Relaxed structures from a DFT study of the 180° domain wall on (11-20) in wurtzite ZnO

They can include metastable forms and reference structures, such as a clean host or a free molecule. Learned potentials proposed many of the starting structures, and made any amorphous part.

The unit cell (ZnO), relaxed in r2SCAN+rVV10:
{"group": "P6_3mc", "cell": {"a": 3.129, "c": 5.355}, "sites": [["O", "2b", "1/3", "2/3", 0.4319], ["Zn", "2b", "1/3", "2/3", 0.0681]]}

The unit cell (ZnO), relaxed in LDA:
{"group": "P6_3mc", "cell": {"a": 3.092, "c": 5.309}, "sites": [["O", "2b", "1/3", "2/3", 0.4314], ["Zn", "2b", "1/3", "2/3", 0.0686]]}

The unit cell (ZnO), relaxed in HSE06:
{"group": "P6_3mc", "cell": {"a": 3.152, "c": 5.365}, "sites": [["O", "2b", "1/3", "2/3", 0.4331], ["Zn", "2b", "1/3", "2/3", 0.0669]]}

The unit cell (ZnO), relaxed in r2SCAN:
{"group": "P6_3mc", "cell": {"a": 3.139, "c": 5.366}, "sites": [["O", "2b", "1/3", "2/3", 0.4322], ["Zn", "2b", "1/3", "2/3", 0.0678]]}

The unit cell (ZnO), relaxed in PBEsol:
{"group": "P6_3mc", "cell": {"a": 3.133, "c": 5.367}, "sites": [["O", "2b", "1/3", "2/3", 0.4318], ["Zn", "2b", "1/3", "2/3", 0.0682]]}
